Relaxed point defects in Ni6SiB2 (Immm)

Each is one defect in a periodic cell, named by the atoms that it adds and removes. Nearby atoms may have rearranged, and its site needn't be the most stable one. Unless it was free, the lattice is the bulk crystal's, which may come from another functional.

One interstitial F atom (B16FNi48Si8), relaxed in r2SCAN with the lattice free:
73
Lattice="6.6967 6.7817 0.0193 6.6471 -6.7336 -0.1231 -6.6126 -0.1036 -7.5523" pbc="T T T"
Si 3.37 -3.47 -7.644
Ni -4.666 -1.406 -7.575
Si 0.043 -0.065 -7.602
Ni 4.771 1.2 -7.598
Si 3.428 3.289 -7.583
Ni 2.058 1.201 -7.51
B 0.156 2.267 -7.531
B 0.109 4.38 -7.514
Ni -4.656 1.145 -7.444
Ni -2.008 1.128 -7.327
B 3.408 -0.127 -6.715
B -3.293 -0.218 -6.634
Ni -1.198 -3.474 -6.385
Ni 1.295 -3.447 -6.348
Ni -1.194 3.288 -6.274
Ni 1.345 3.298 -6.211
Ni 6.752 1.226 -5.879
Ni 0 -1.397 -5.769
Ni 6.707 -1.384 -5.812
Ni 0.016 1.229 -5.771
Ni 3.387 -2.106 -5.704
Ni 3.343 -4.715 -5.636
Ni 3.431 2.015 -5.622
Ni 3.447 4.641 -5.623
Ni 2.102 -0.054 -5.181
Ni 8.799 -0.043 -5.168
Ni 4.641 -0.044 -5.118
Ni -2.051 -0.063 -5.027
B 0.043 -3.319 -4.777
B 0.038 3.371 -4.678
Ni 5.455 2.116 -4.065
Ni 1.407 -4.682 -3.968
B 3.362 -5.742 -3.864
Ni 5.323 -4.689 -3.918
B 3.338 -1.136 -3.878
Si 6.724 -0.019 -3.872
B 3.291 0.977 -3.861
Ni 1.389 2.043 -3.882
Si 3.376 -3.42 -3.834
Ni 5.332 -2.159 -3.847
Ni 1.417 -2.131 -3.837
Si 0.019 -0.045 -3.809
Si 3.404 3.309 -3.79
B 3.42 5.62 -3.762
Ni 1.426 4.587 -3.713
Ni 5.356 4.613 -3.72
B 6.701 -3.453 -2.972
B 6.798 3.368 -2.913
Ni 4.521 -0.175 -2.605
Ni 2.087 -0.075 -2.575
Ni 8.838 -0.069 -2.62
Ni -2.039 -0.062 -2.444
Ni 3.274 -4.753 -2.012
Ni 3.297 -2.134 -2.008
Ni 3.006 2.031 -1.963
Ni 0.066 -1.3 -1.851
Ni 6.681 -1.263 -1.903
Ni 7.054 1.317 -1.877
F 5.03 1.674 -1.92
Ni 3.378 4.611 -1.937
Ni 0.089 1.319 -1.848
Ni 5.402 -3.372 -1.415
Ni 7.868 -3.317 -1.343
Ni 7.973 3.423 -1.266
Ni 5.539 3.522 -1.235
B 10.006 0.067 -0.992
B 3.261 -0.02 -0.927
B 6.648 -4.425 -0.119
B 6.639 -2.272 -0.078
Ni 4.703 -1.265 -0.121
Ni 8.634 -1.239 -0.127
Ni 11.375 -1.227 -0.117
Si 6.684 6.768 -0.006
